Relaxed structures from a DFT study of a C dangling bond (backed by three Si) near the interface of SiO2 on the polar faces of 4H-SiC

They can include metastable forms and reference structures, such as a clean host or a free molecule. Learned potentials proposed many of the starting structures, and made any amorphous part.

A reaction's end (C91H9O64Si120, net moment 1 μB), relaxed in r2SCAN:
284
Lattice="11.0972 0 0 -0.4268 11.089 0 -0.8096 0.6209 25.9901" pbc="T T T"
C 4.055 4.622 0.486
C 4.931 1.627 0.634
C 3.164 7.601 0.629
C 7.959 1.03 0.742
C 0.961 5.286 0.736
C 6.157 6.852 0.7
C 8.274 9.015 0.7
C 10.849 0.099 0.762
C 10.012 3.04 0.786
C 7.031 3.878 0.776
C 9.175 6.059 0.817
C 0.181 8.274 0.803
C 5.301 9.803 0.775
C 2.32 10.54 0.751
C 1.89 2.35 0.995
Si 3.628 2.887 1.234
Si 2.754 5.832 1.171
Si 6.592 2.165 1.349
Si 5.731 5.117 1.285
Si 4.874 8.072 1.328
Si 1.896 8.8 1.341
Si 7.031 10.309 1.268
Si 1.457 0.626 1.396
Si 0.595 3.561 1.409
Si 8.733 4.307 1.391
Si -0.232 6.574 1.442
Si 7.847 7.313 1.357
Si 9.98 9.486 1.376
Si 4.033 11.034 1.354
Si 9.633 1.352 1.497
C 2.747 5.827 3.126
C 6.594 2.141 3.237
C 3.633 2.891 3.181
C 5.726 5.101 3.192
C 7.871 7.31 3.237
C 4.875 8.061 3.214
C 1.903 8.79 3.232
C 7.032 10.301 3.19
C 4.034 11.026 3.236
C 1.465 0.638 3.284
C 9.603 1.377 3.332
C 0.608 3.607 3.287
C 8.732 4.348 3.264
C -0.227 6.562 3.293
C 9.997 9.509 3.26
Si 2.342 4.111 3.828
Si 4.446 6.329 3.822
Si 6.587 8.562 3.837
Si 6.169 0.42 3.86
Si 3.185 1.168 3.859
Si 0.211 1.881 3.927
Si 8.298 2.622 3.891
Si 5.314 3.379 3.852
Si 10.437 4.838 3.905
Si 7.433 5.585 3.854
Si 1.495 7.058 3.852
Si 9.577 7.795 3.892
Si 3.604 9.297 3.863
Si 0.616 10.005 3.893
Si 8.725 10.74 3.899
C 2.343 4.116 5.74
C 7.44 5.588 5.748
C 4.452 6.334 5.729
C 1.492 7.063 5.75
C 6.588 8.558 5.738
C 6.169 0.409 5.755
C 3.184 1.163 5.764
C 0.2 1.888 5.801
C 8.297 2.624 5.773
C 5.316 3.374 5.752
C 10.438 4.844 5.781
C 9.582 7.799 5.774
C 3.605 9.295 5.76
C 0.619 10.015 5.785
C 8.723 10.746 5.781
Si 1.482 0.658 6.408
Si 9.579 1.387 6.391
Si 6.587 2.13 6.383
Si 3.614 2.884 6.39
Si 0.638 3.621 6.387
Si 8.724 4.354 6.38
Si 5.729 5.104 6.366
Si 2.762 5.835 6.386
Si -0.218 6.572 6.379
Si 7.862 7.32 6.367
Si 4.883 8.059 6.373
Si 1.907 8.787 6.395
Si 10.008 9.523 6.406
Si 7.014 10.27 6.398
Si 4.036 11.018 6.393
C 7.861 7.328 8.244
C 1.479 0.665 8.298
C 9.577 1.387 8.264
C 6.582 2.122 8.266
C 3.614 2.881 8.291
C 0.644 3.624 8.266
C 8.729 4.354 8.257
C 5.726 5.108 8.251
C 2.759 5.838 8.285
C -0.213 6.579 8.255
C 4.886 8.059 8.27
C 1.907 8.792 8.286
C 10.01 9.531 8.29
C 7.014 10.275 8.291
C 4.035 11.016 8.291
Si 6.992 3.854 8.846
Si 9.162 6.111 8.836
Si 7.874 0.914 8.923
Si 4.883 1.648 8.944
Si 1.91 2.397 8.931
Si 10.038 3.103 8.858
Si 4.034 4.605 8.924
Si 1.052 5.343 8.918
Si 6.164 6.828 8.896
Si 3.189 7.562 8.923
Si 0.198 8.298 8.911
Si 8.296 9.042 8.912
Si 5.309 9.78 8.927
Si 2.332 10.519 8.922
Si -0.664 11.262 8.916
C 10.05 3.094 10.72
C 6.984 3.847 10.698
C 9.162 6.119 10.686
C 7.878 0.921 10.834
C 1.908 2.408 10.838
C 4.038 4.608 10.831
C 1.051 5.342 10.828
C 6.166 6.829 10.795
C 3.193 7.568 10.829
C 0.194 8.294 10.802
C 8.296 9.044 10.808
C 5.31 9.783 10.832
C 2.327 10.523 10.812
C -0.668 11.273 10.809
C 4.881 1.649 10.874
Si 8.732 4.353 11.115
Si 1.473 0.674 11.42
Si 5.771 5.092 11.401
Si -0.258 6.561 11.411
Si 7.882 7.299 11.403
Si 1.897 8.799 11.431
Si 10.014 9.542 11.41
Si 9.587 1.425 11.463
Si 6.606 2.163 11.461
Si 3.602 2.899 11.506
Si 0.603 3.62 11.464
Si 2.765 5.844 11.461
Si 4.902 8.06 11.473
Si 7.021 10.278 11.451
Si 4.022 10.997 11.487
C 8.739 4.34 12.84
C 1.478 0.677 13.279
C 5.815 5.081 13.283
C -0.286 6.535 13.315
C 7.901 7.272 13.302
C 1.879 8.797 13.307
C 10.017 9.559 13.281
C 7.022 10.28 13.339
C 9.585 1.455 13.442
C 6.62 2.177 13.396
C 0.565 3.626 13.418
C 2.784 5.861 13.365
C 4.92 8.057 13.417
C 4.02 10.981 13.409
C 3.584 2.92 13.469
Si 7.637 5.439 13.815
Si 8.356 2.88 13.897
Si 10.196 4.793 13.867
Si 4.553 6.301 13.932
Si 1.422 7.073 13.909
Si 9.596 7.817 13.869
Si 0.618 10.046 13.902
Si 8.73 10.781 13.941
Si 6.169 0.428 13.974
Si 3.164 1.147 13.974
Si 0.227 1.875 14.004
Si 5.347 3.413 13.975
Si 2.25 4.196 14.041
Si 6.662 8.529 13.98
Si 3.558 9.219 14.044
C 8.72 4.408 15.164
H 1.263 7.148 15.356
O 9.536 7.957 15.502
O 6.055 0.427 15.591
O 2.962 1.029 15.607
O 5.505 3.627 15.609
O 4.785 6.17 15.563
O 6.987 8.575 15.615
O 0.673 10.215 15.55
O 8.733 10.533 15.576
O 0.434 1.664 15.667
O 2.003 4.488 15.654
O 3.333 8.953 15.665
Si 8.485 9.024 16.147
Si 1.535 0.549 16.236
H 8.7 4.45 16.25
Si 5.182 4.921 16.53
Si 6.223 0.753 17.148
H 10.406 1.764 17.091
Si 2.398 5.146 17.086
O 2.442 6.762 17.105
Si 3.087 8.256 17.124
O 7.451 1.788 17.306
O 3.875 4.582 17.421
O 4.889 1.47 17.743
O 6.273 5.297 17.657
O 8.75 8.997 17.717
O 4.55 8.183 17.797
O 1.225 11.511 17.839
O 6.078 10.419 17.883
O 10.019 1.551 17.952
O 2.108 9.119 18.084
O 1.474 4.574 18.283
Si 8.606 2.174 18.37
O 8.714 3.799 18.48
O 8.942 6.512 18.67
Si 5.576 9.079 18.652
Si 8.392 8.015 18.945
Si 1.489 10.337 18.955
Si 4.562 2.228 19.141
O 6.781 8.086 19.067
O 2.997 2.607 19.261
Si 5.881 5.057 19.253
O 5.488 3.501 19.415
Si 8.696 5.103 19.442
Si 1.885 3.714 19.605
H 4.835 5.955 19.731
O 0.079 10.015 19.664
O 8.164 1.494 19.773
O 4.844 9.564 19.994
O 7.234 5.249 20.124
O 0.539 3.003 20.163
O 2.509 10.694 20.185
O 4.978 1.179 20.29
O 9.057 8.601 20.285
O 9.811 4.899 20.585
Si 4.064 10.786 20.684
O 2.444 4.709 20.787
Si -1 9.711 20.826
Si -0.507 3.64 21.234
Si 8.687 1.202 21.269
O 9.271 11.021 21.295
O 9.548 2.514 21.712
O 1.04 6.761 21.701
Si 1.693 5.324 22.087
O -0.249 9.056 22.108
O 7.379 0.952 22.207
O 4.535 10.699 22.232
O 0.436 4.294 22.404
Si 0.18 7.65 22.75
Si 5.655 11.542 23.069
O 9.948 6.795 23.182
O 2.633 5.594 23.376
O 5.293 1.603 23.842
H 1.119 3.033 24.001
O 8.833 4.459 24.102
O 1.128 7.858 24.052
O 4.129 3.69 24.181
O 2.721 1.476 24.307
O 9.751 2.027 24.304
O 5.096 5.969 24.324
O 3.929 8.154 24.274
O 6.669 8.244 24.275
O 2.344 10.052 24.321
O 8.729 10.359 24.34
O 6.186 10.655 24.297
O 0.012 11.281 24.322
Si 9.543 5.901 24.459
Si 3.67 5.158 24.563
Si 4.106 2.202 24.735
O 1.377 3.607 24.727
H 0.749 4.348 24.725
Si 5.321 7.495 24.822
Si 2.429 8.511 24.768
Si 7.324 9.66 24.835
Si 1.515 11.288 24.898
Si 9.638 11.625 24.888
Si 8.795 3.116 25.051
O 7.454 2.129 25.336
O -0.136 5.709 25.282
O 8.511 6.773 25.352
H 6.25 4.486 25.672
H -0.65 8.847 25.697
H 4.461 10.433 25.671

A reaction's end (C91H9O64Si120, net moment 1 μB), relaxed in r2SCAN:
284
Lattice="11.0972 0 0 -0.4268 11.089 0 -0.8096 0.6209 25.9901" pbc="T T T"
C 4.053 4.629 0.503
C 4.928 1.631 0.632
C 3.157 7.608 0.634
C 10.845 0.113 0.742
C 0.955 5.291 0.731
C 6.149 6.855 0.699
C 8.266 9.022 0.698
C 2.311 10.564 0.73
C 7.947 1.035 0.752
C 1.876 2.409 0.762
C 10.005 3.04 0.776
C 7.023 3.883 0.78
C 9.173 6.061 0.811
C 0.175 8.287 0.794
C 5.292 9.806 0.772
Si 3.636 2.898 1.245
Si 2.744 5.841 1.174
Si 5.73 5.124 1.294
Si 7.844 7.317 1.349
Si 4.866 8.077 1.327
Si 1.888 8.819 1.33
Si 7.022 10.314 1.266
Si 4.024 11.04 1.345
Si 1.45 0.657 1.37
Si 6.584 2.169 1.355
Si 0.576 3.58 1.419
Si 8.729 4.309 1.384
Si -0.237 6.585 1.429
Si 9.976 9.5 1.364
Si 9.627 1.356 1.491
C 2.743 5.835 3.127
C 6.586 2.148 3.24
C 3.618 2.894 3.172
C 5.722 5.107 3.196
C 7.87 7.315 3.232
C 4.871 8.067 3.213
C 1.899 8.804 3.223
C 9.995 9.52 3.25
C 7.026 10.306 3.188
C 4.029 11.032 3.231
C 1.466 0.668 3.253
C 9.599 1.383 3.328
C 0.611 3.607 3.281
C 8.731 4.352 3.259
C -0.227 6.569 3.283
Si 5.307 3.384 3.85
Si 2.338 4.121 3.828
Si 4.443 6.337 3.823
Si 1.491 7.071 3.847
Si 6.585 8.567 3.834
Si 6.164 0.424 3.858
Si 3.182 1.173 3.854
Si 0.204 1.888 3.924
Si 8.293 2.628 3.889
Si 10.436 4.845 3.897
Si 7.433 5.591 3.853
Si 9.576 7.804 3.883
Si 3.601 9.304 3.859
Si 0.614 10.024 3.874
Si 8.72 10.747 3.894
C 5.31 3.379 5.749
C 2.34 4.123 5.738
C 7.439 5.593 5.746
C 4.45 6.341 5.729
C 1.49 7.072 5.745
C 6.586 8.562 5.735
C 6.166 0.414 5.753
C 3.181 1.17 5.759
C 0.198 1.894 5.797
C 8.294 2.629 5.771
C 10.438 4.849 5.774
C 9.581 7.806 5.768
C 3.603 9.302 5.756
C 0.618 10.028 5.771
C 8.72 10.752 5.777
Si 1.479 0.666 6.405
Si 9.575 1.392 6.389
Si 6.583 2.135 6.38
Si 3.61 2.89 6.39
Si 0.636 3.627 6.385
Si 8.723 4.359 6.377
Si 5.727 5.11 6.364
Si 2.759 5.843 6.384
Si -0.22 6.578 6.374
Si 7.862 7.326 6.364
Si 4.881 8.065 6.371
Si 1.904 8.797 6.389
Si 10.007 9.53 6.399
Si 7.011 10.275 6.396
Si 4.034 11.023 6.391
C 5.725 5.112 8.248
C 7.861 7.333 8.241
C 1.478 0.67 8.295
C 9.575 1.391 8.262
C 6.58 2.127 8.264
C 3.612 2.886 8.289
C 0.642 3.628 8.263
C 8.729 4.358 8.254
C 2.757 5.843 8.283
C -0.214 6.583 8.251
C 4.885 8.065 8.268
C 1.905 8.798 8.281
C 10.01 9.536 8.284
C 7.013 10.28 8.289
C 4.033 11.021 8.289
Si 6.991 3.859 8.845
Si 9.161 6.115 8.834
Si 7.873 0.918 8.921
Si 4.882 1.652 8.944
Si 1.908 2.401 8.93
Si 10.037 3.107 8.857
Si 4.032 4.609 8.923
Si 1.051 5.348 8.917
Si 6.163 6.832 8.894
Si 3.187 7.567 8.921
Si 0.197 8.302 8.907
Si 8.296 9.047 8.909
Si 5.308 9.784 8.926
Si 2.33 10.523 8.921
Si -0.665 11.267 8.914
C 10.051 3.097 10.719
C 6.985 3.85 10.696
C 9.162 6.121 10.684
C 7.878 0.924 10.833
C 1.907 2.411 10.837
C 4.038 4.611 10.831
C 1.051 5.345 10.827
C 6.166 6.832 10.792
C 3.193 7.57 10.828
C 0.194 8.297 10.799
C 8.296 9.047 10.805
C 5.31 9.786 10.832
C 2.327 10.525 10.81
C -0.668 11.276 10.807
C 4.88 1.652 10.874
Si 8.732 4.356 11.115
Si 1.472 0.677 11.42
Si 5.771 5.094 11.4
Si -0.258 6.564 11.409
Si 7.882 7.301 11.4
Si 1.897 8.801 11.43
Si 10.014 9.545 11.408
Si 9.587 1.427 11.463
Si 6.606 2.165 11.46
Si 3.601 2.902 11.508
Si 0.604 3.624 11.466
Si 2.764 5.846 11.465
Si 4.902 8.062 11.473
Si 7.021 10.281 11.451
Si 4.022 11 11.488
C 8.74 4.341 12.839
C 1.478 0.679 13.277
C 5.816 5.082 13.281
C -0.284 6.537 13.312
C 7.902 7.273 13.299
C 1.88 8.799 13.307
C 10.018 9.561 13.279
C 7.022 10.282 13.34
C 9.586 1.455 13.443
C 6.621 2.178 13.394
C 0.567 3.628 13.421
C 2.785 5.862 13.371
C 4.921 8.057 13.416
C 4.021 10.983 13.41
C 3.584 2.922 13.473
Si 7.637 5.44 13.814
Si 8.357 2.881 13.897
Si 10.197 4.795 13.867
Si 4.556 6.301 13.936
Si 1.422 7.075 13.912
Si 9.597 7.818 13.864
Si 0.619 10.048 13.901
Si 8.731 10.781 13.944
Si 6.17 0.43 13.976
Si 3.165 1.148 13.975
Si 0.228 1.876 14.005
Si 5.35 3.414 13.974
Si 6.664 8.53 13.979
Si 3.56 9.219 14.044
Si 2.249 4.197 14.053
C 8.72 4.409 15.165
H 1.261 7.149 15.359
O 9.539 7.952 15.496
O 0.673 10.216 15.548
O 6.057 0.435 15.593
O 2.962 1.028 15.607
O 5.516 3.626 15.607
O 4.798 6.167 15.566
O 6.99 8.57 15.614
O 8.736 10.527 15.577
O 0.437 1.666 15.667
O 1.999 4.483 15.671
O 3.34 8.947 15.663
Si 8.489 9.016 16.148
Si 1.536 0.549 16.238
H 8.7 4.45 16.251
Si 5.194 4.916 16.533
H 10.407 1.77 17.089
Si 2.409 5.138 17.105
O 2.46 6.753 17.101
Si 3.091 8.252 17.123
Si 6.226 0.754 17.154
O 7.45 1.795 17.313
O 3.888 4.569 17.42
O 6.284 5.288 17.661
O 8.763 8.971 17.715
O 4.889 1.458 17.756
O 4.547 8.195 17.811
O 1.228 11.508 17.839
O 10.02 1.537 17.945
O 6.09 10.414 17.877
O 2.091 9.106 18.066
O 1.508 4.593 18.331
Si 8.611 2.156 18.382
O 8.727 3.777 18.529
O 8.957 6.488 18.697
Si 5.591 9.079 18.656
Si 8.402 7.994 18.948
Si 1.491 10.326 18.948
O 6.79 8.072 19.056
Si 4.563 2.222 19.153
O 2.998 2.606 19.281
Si 5.89 5.048 19.258
O 5.496 3.492 19.417
Si 8.708 5.086 19.487
Si 1.891 3.711 19.651
H 4.838 5.943 19.729
O 0.084 10.007 19.664
O 8.168 1.435 19.764
O 4.885 9.571 20.011
O 7.234 5.243 20.141
O 0.527 3.017 20.181
O 2.528 10.665 20.166
O 4.977 1.177 20.305
O 9.062 8.588 20.285
O 9.809 4.888 20.647
Si 4.072 10.778 20.69
Si -0.988 9.69 20.83
O 2.445 4.656 20.878
Si 8.685 1.163 21.266
Si -0.513 3.613 21.285
O 9.279 10.992 21.312
O 9.523 2.487 21.7
O 1.045 6.697 21.745
H 1.402 1.064 21.861
O -0.228 9.018 22.096
O 7.373 0.91 22.193
Si 1.658 5.253 22.169
O 4.516 10.696 22.248
O 0.415 4.222 22.495
Si 0.18 7.616 22.761
Si 5.649 11.54 23.067
O 9.945 6.772 23.19
O 2.528 5.519 23.508
O 5.323 1.642 23.82
O 8.813 4.446 24.099
O 1.108 7.836 24.076
O 4.073 3.686 24.206
O 2.772 1.43 24.262
O 9.643 1.975 24.252
O 5.083 5.965 24.319
O 3.911 8.138 24.274
O 6.658 8.238 24.279
O 2.317 10.033 24.315
O 8.724 10.33 24.337
O 6.173 10.656 24.305
O -0.004 11.263 24.305
Si 9.561 5.865 24.463
Si 3.671 5.161 24.606
Si 4.114 2.187 24.723
Si 5.309 7.494 24.822
Si 2.41 8.501 24.772
Si 7.314 9.657 24.833
Si 1.504 11.296 24.864
Si 9.624 11.618 24.86
Si 8.769 3.098 25.038
H 0.69 3.908 24.99
O 0.997 3.04 25.297
O -0.119 5.627 25.284
O 7.408 2.15 25.354
O 8.543 6.766 25.351
H 6.241 4.487 25.676
H -0.656 8.861 25.689
H 4.451 10.432 25.668

A reaction's end (C91H9O64Si120, net moment 1 μB), relaxed in r2SCAN:
284
Lattice="11.0972 0 0 -0.4268 11.089 0 -0.8096 0.6209 25.9901" pbc="T T T"
C 4.055 4.622 0.486
C 4.931 1.627 0.634
C 3.165 7.601 0.629
C 7.959 1.03 0.742
C 0.962 5.285 0.736
C 6.157 6.851 0.7
C 8.274 9.015 0.7
C 10.85 0.098 0.762
C 10.012 3.04 0.786
C 7.031 3.878 0.776
C 9.176 6.059 0.817
C 0.181 8.274 0.803
C 5.302 9.803 0.775
C 2.32 10.54 0.751
C 1.89 2.35 0.995
Si 3.627 2.887 1.234
Si 2.754 5.832 1.17
Si 6.592 2.165 1.349
Si 5.731 5.117 1.285
Si 4.874 8.071 1.328
Si 1.896 8.8 1.341
Si 7.031 10.309 1.268
Si 1.457 0.626 1.396
Si 0.595 3.561 1.409
Si 8.733 4.307 1.391
Si -0.232 6.574 1.442
Si 7.847 7.312 1.356
Si 9.98 9.486 1.376
Si 4.033 11.034 1.354
Si 9.633 1.352 1.497
C 2.747 5.827 3.126
C 6.594 2.141 3.237
C 3.633 2.89 3.181
C 5.726 5.101 3.192
C 7.871 7.31 3.237
C 4.875 8.061 3.214
C 1.903 8.79 3.232
C 7.032 10.301 3.19
C 4.034 11.026 3.236
C 1.465 0.637 3.284
C 9.603 1.377 3.332
C 0.608 3.607 3.287
C 8.732 4.347 3.264
C -0.228 6.562 3.293
C 9.997 9.509 3.26
Si 2.342 4.111 3.828
Si 4.446 6.329 3.822
Si 6.587 8.562 3.837
Si 6.169 0.419 3.86
Si 3.185 1.168 3.859
Si 0.211 1.881 3.927
Si 8.298 2.622 3.891
Si 5.314 3.378 3.852
Si 10.437 4.838 3.905
Si 7.433 5.585 3.854
Si 1.495 7.058 3.852
Si 9.577 7.795 3.892
Si 3.604 9.296 3.863
Si 0.616 10.005 3.893
Si 8.725 10.74 3.899
C 2.343 4.116 5.74
C 7.44 5.588 5.748
C 4.452 6.334 5.729
C 1.492 7.063 5.75
C 6.588 8.557 5.738
C 6.169 0.409 5.755
C 3.184 1.163 5.764
C 0.2 1.887 5.801
C 8.297 2.623 5.773
C 5.317 3.373 5.752
C 10.438 4.844 5.781
C 9.582 7.799 5.774
C 3.606 9.295 5.76
C 0.619 10.014 5.785
C 8.723 10.746 5.781
Si 1.482 0.658 6.408
Si 9.578 1.387 6.391
Si 6.587 2.13 6.383
Si 3.614 2.884 6.39
Si 0.639 3.621 6.387
Si 8.724 4.354 6.38
Si 5.729 5.104 6.366
Si 2.762 5.835 6.386
Si -0.218 6.572 6.379
Si 7.862 7.319 6.367
Si 4.883 8.059 6.373
Si 1.907 8.787 6.395
Si 10.008 9.523 6.406
Si 7.014 10.27 6.398
Si 4.036 11.018 6.393
C 7.862 7.328 8.244
C 1.479 0.665 8.298
C 9.577 1.387 8.264
C 6.582 2.122 8.266
C 3.614 2.881 8.291
C 0.644 3.624 8.266
C 8.729 4.353 8.257
C 5.727 5.108 8.251
C 2.759 5.837 8.285
C -0.213 6.579 8.255
C 4.886 8.059 8.27
C 1.907 8.791 8.286
C 10.01 9.531 8.29
C 7.014 10.275 8.291
C 4.035 11.016 8.291
Si 6.992 3.854 8.846
Si 9.162 6.111 8.836
Si 7.874 0.913 8.923
Si 4.883 1.647 8.945
Si 1.91 2.397 8.931
Si 10.038 3.103 8.858
Si 4.034 4.604 8.924
Si 1.052 5.343 8.918
Si 6.164 6.828 8.896
Si 3.189 7.562 8.923
Si 0.198 8.297 8.911
Si 8.296 9.042 8.912
Si 5.309 9.78 8.927
Si 2.332 10.518 8.922
Si -0.664 11.262 8.916
C 10.05 3.094 10.72
C 6.985 3.847 10.698
C 9.162 6.119 10.686
C 7.878 0.921 10.834
C 1.908 2.407 10.838
C 4.038 4.608 10.831
C 1.051 5.342 10.828
C 6.167 6.829 10.795
C 3.193 7.567 10.829
C 0.194 8.294 10.802
C 8.296 9.043 10.808
C 5.31 9.783 10.833
C 2.327 10.522 10.812
C -0.668 11.273 10.809
C 4.881 1.648 10.874
Si 8.732 4.353 11.115
Si 1.473 0.674 11.42
Si 5.771 5.091 11.401
Si -0.258 6.561 11.411
Si 7.882 7.299 11.403
Si 1.897 8.798 11.431
Si 10.014 9.542 11.41
Si 9.587 1.425 11.463
Si 6.606 2.162 11.461
Si 3.602 2.899 11.506
Si 0.603 3.62 11.464
Si 2.765 5.844 11.461
Si 4.902 8.06 11.473
Si 7.021 10.278 11.451
Si 4.022 10.997 11.487
C 8.739 4.339 12.84
C 1.478 0.677 13.279
C 5.815 5.081 13.283
C -0.286 6.535 13.315
C 7.901 7.272 13.302
C 1.879 8.797 13.307
C 10.017 9.559 13.281
C 7.022 10.28 13.339
C 9.585 1.454 13.442
C 6.62 2.177 13.397
C 0.565 3.626 13.418
C 2.784 5.861 13.365
C 4.92 8.057 13.417
C 4.02 10.981 13.409
C 3.584 2.92 13.469
Si 7.637 5.439 13.815
Si 8.356 2.88 13.897
Si 10.196 4.793 13.867
Si 4.553 6.301 13.931
Si 1.422 7.073 13.909
Si 9.596 7.817 13.869
Si 0.618 10.046 13.902
Si 8.73 10.781 13.941
Si 6.169 0.428 13.974
Si 3.164 1.147 13.974
Si 0.227 1.875 14.004
Si 5.347 3.413 13.975
Si 2.25 4.196 14.041
Si 6.662 8.529 13.98
Si 3.558 9.219 14.044
C 8.72 4.408 15.164
H 1.264 7.148 15.357
O 9.536 7.957 15.502
O 6.055 0.426 15.591
O 2.961 1.029 15.607
O 5.505 3.628 15.609
O 4.785 6.17 15.563
O 6.987 8.575 15.615
O 0.673 10.215 15.55
O 8.734 10.533 15.575
O 0.434 1.664 15.667
O 2.003 4.489 15.654
O 3.333 8.954 15.665
Si 8.485 9.024 16.147
Si 1.535 0.549 16.237
H 8.7 4.45 16.25
Si 5.182 4.921 16.53
Si 6.222 0.753 17.149
H 10.406 1.765 17.091
Si 2.398 5.147 17.086
O 2.442 6.763 17.106
Si 3.087 8.256 17.124
O 7.451 1.788 17.306
O 3.875 4.583 17.422
O 4.889 1.471 17.743
O 6.272 5.297 17.657
O 8.75 8.998 17.717
O 4.551 8.183 17.796
O 1.224 11.511 17.839
O 6.077 10.419 17.884
O 10.019 1.552 17.952
O 2.109 9.119 18.084
O 1.474 4.574 18.282
Si 8.606 2.175 18.37
O 8.714 3.8 18.479
O 8.942 6.513 18.67
Si 5.576 9.079 18.652
Si 8.391 8.016 18.946
Si 1.489 10.338 18.955
Si 4.562 2.228 19.141
O 6.781 8.087 19.068
O 2.996 2.607 19.261
Si 5.88 5.058 19.253
O 5.487 3.502 19.415
Si 8.695 5.104 19.442
Si 1.884 3.714 19.604
H 4.835 5.955 19.73
O 0.08 10.014 19.664
O 8.165 1.496 19.774
O 4.842 9.563 19.994
O 7.234 5.25 20.123
O 0.538 3.004 20.162
O 2.508 10.695 20.185
O 4.978 1.179 20.289
O 9.057 8.601 20.285
O 9.811 4.899 20.585
Si 4.064 10.786 20.684
O 2.444 4.71 20.786
Si -1 9.712 20.826
Si -0.507 3.641 21.234
Si 8.687 1.202 21.269
O 9.271 11.022 21.294
O 9.548 2.515 21.713
O 1.041 6.762 21.701
Si 1.693 5.325 22.087
O -0.25 9.057 22.108
O 7.379 0.952 22.207
O 4.535 10.699 22.232
O 0.436 4.295 22.403
Si 0.18 7.65 22.75
Si 5.655 11.542 23.069
O 9.948 6.795 23.182
O 2.633 5.594 23.375
O 5.293 1.604 23.842
H 1.117 3.029 24
O 8.833 4.459 24.102
O 1.127 7.858 24.052
O 4.127 3.69 24.18
O 2.721 1.475 24.306
O 9.751 2.026 24.304
O 5.096 5.969 24.324
O 3.929 8.153 24.274
O 6.669 8.244 24.275
O 2.344 10.051 24.321
O 8.729 10.358 24.34
O 6.186 10.655 24.297
O 0.012 11.281 24.322
Si 9.543 5.901 24.458
Si 3.67 5.158 24.562
Si 4.106 2.202 24.735
O 1.376 3.604 24.725
H 0.746 4.345 24.722
Si 5.321 7.494 24.821
Si 2.429 8.51 24.768
Si 7.324 9.66 24.835
Si 1.515 11.288 24.898
Si 9.638 11.625 24.888
Si 8.796 3.116 25.051
O 7.454 2.129 25.336
O -0.135 5.709 25.282
O 8.511 6.772 25.352
H 6.25 4.485 25.671
H -0.65 8.848 25.697
H 4.461 10.433 25.672
